Relaxed structures from a DFT study of Y on Hf's site next to a vacancy of O in HfO2 (P21/c); on the O site with 3 Hf at a mean 2.08 Å

They can include metastable forms, forms that only their symmetry keeps from distorting, and reference structures, such as a clean host or a free molecule. Many lattices were held, and may come from another functional. Learned potentials proposed many of the starting structures, and made any amorphous part.

A supercell with the defect (47 Hf, 95 O and 1 Y atoms, net moment 1 μB), relaxed in HSE06:
143
Lattice="-4.2489 10.3633 -5.2169 4.2489 10.3633 5.2169 11.0918 -5.1816 -5.2374" pbc="T T T"
Y 7.735 5.352 -8.944
O 6.103 6.567 -7.897
O 6.593 3.799 -7.71
O 6.663 9.049 -7.733
O 8.492 11.248 -7.064
O 8.474 0.877 -7.045
O 3.347 6.04 -7.033
O 8.567 6.154 -7.033
Hf 5.079 4.974 -6.756
Hf 5.088 10.141 -6.757
Hf 7.29 2.373 -6.315
Hf 2.196 7.558 -6.317
Hf 7.304 7.553 -6.314
O 9.025 -1.709 -6.036
O 3.9 3.468 -6.013
O 9.008 3.482 -6.048
O -1.205 8.633 -6.03
O 3.914 8.637 -6.033
O 9.003 8.684 -5.996
O 10.925 -3.865 -5.395
O 10.85 1.26 -5.353
O 5.733 1.257 -5.339
O 0.638 6.434 -5.346
O 5.739 6.431 -5.319
O 10.869 6.44 -5.341
O 0.609 11.627 -5.328
O 5.729 11.618 -5.349
O 10.845 11.589 -5.35
O 6.214 3.925 -5.105
O 1.112 9.11 -5.12
O 6.213 9.109 -5.116
O 8.047 1.719 -4.431
O 2.937 6.903 -4.422
O 8.045 6.898 -4.42
O 2.923 12.087 -4.425
O 8.039 12.065 -4.448
Hf 9.759 2.813 -4.158
Hf 9.742 13.157 -4.161
Hf 9.774 -2.375 -4.143
Hf 4.65 2.805 -4.141
Hf -0.444 7.982 -4.141
Hf 4.657 7.985 -4.144
Hf 9.761 7.988 -4.148
Hf -0.378 13.211 -4.127
Hf 4.65 13.165 -4.149
Hf 6.874 0.214 -3.705
Hf 11.985 0.215 -3.713
Hf 1.764 5.405 -3.709
Hf 6.869 5.397 -3.698
Hf 11.986 5.398 -3.71
Hf 1.762 10.566 -3.692
Hf 6.87 10.573 -3.705
Hf 11.98 10.579 -3.718
Hf 6.873 15.76 -3.711
O 8.592 -0.875 -3.425
O 3.462 4.294 -3.394
O 8.584 4.309 -3.422
O -1.486 9.524 -3.42
O 3.49 9.5 -3.427
O 8.582 9.482 -3.406
O 3.483 14.68 -3.427
O 8.58 14.671 -3.428
O 5.305 1.331 -2.726
O 10.419 1.336 -2.747
O 0.198 6.516 -2.728
O 5.295 6.508 -2.717
O 10.422 6.511 -2.735
O 0.204 11.722 -2.729
O 5.308 11.694 -2.738
O 10.412 11.676 -2.744
O 5.304 16.882 -2.739
O 5.784 -1.334 -2.508
O 5.776 3.843 -2.494
O 10.891 3.849 -2.519
O 0.663 3.863 -2.521
O 0.741 9.026 -2.48
O 5.788 9.02 -2.506
O 10.901 9.024 -2.515
O 0.682 14.226 -2.502
O 5.785 14.205 -2.511
O 7.615 0.864 -1.82
O 2.499 6.039 -1.811
O 7.612 6.051 -1.809
O 12.743 6.066 -1.836
O 2.506 11.232 -1.812
O 7.616 11.239 -1.819
O 2.505 16.409 -1.808
O 2.474 0.868 -1.75
Hf 4.21 -0.216 -1.522
Hf -0.911 4.981 -1.529
Hf 4.213 4.963 -1.528
Hf 9.332 4.967 -1.539
Hf 4.222 10.148 -1.537
Hf 9.333 10.146 -1.542
Hf -0.88 10.153 -1.528
Hf -0.903 15.319 -1.519
Hf 4.229 15.331 -1.541
Hf 1.298 2.428 -1.17
Hf 6.449 2.363 -1.098
Hf 11.544 2.373 -1.111
Hf 1.336 7.556 -1.084
Hf 6.442 7.558 -1.09
Hf 11.561 7.557 -1.1
Hf 1.331 12.736 -1.082
Hf 6.444 12.74 -1.093
Hf 1.315 17.921 -1.085
O 3.033 3.432 -0.757
O 8.154 3.457 -0.818
O 13.219 3.487 -0.822
O 3.059 8.636 -0.804
O 8.157 8.647 -0.805
O 3.048 13.824 -0.819
O 4.881 6.435 -0.114
O 9.991 6.443 -0.127
O 4.879 11.619 -0.132
O 0.171 19.391 0.031
O 0.257 3.93 0.102
O 5.357 3.934 0.113
O 10.455 3.926 0.096
O 0.241 9.102 0.116
O 5.361 9.112 0.104
O 10.472 9.109 0.099
O 0.248 14.276 0.11
O 5.354 14.292 0.1
O 2.087 6.88 0.793
O 7.183 6.92 0.803
O 12.312 6.892 0.776
O 2.081 12.076 0.791
O 7.176 12.086 0.809
O 2.057 17.283 0.808
Hf 3.792 7.987 1.076
Hf 8.905 7.999 1.075
Hf 3.78 13.175 1.057
Hf 6.027 5.419 1.531
Hf 6.005 10.574 1.516
O 2.582 4.232 1.823
O 2.611 9.484 1.811
O 7.729 9.51 1.807
O 2.611 14.679 1.799
O 4.442 6.518 2.493
O 4.445 11.707 2.459
O 4.929 9.034 2.698
Hf 3.356 10.138 3.683
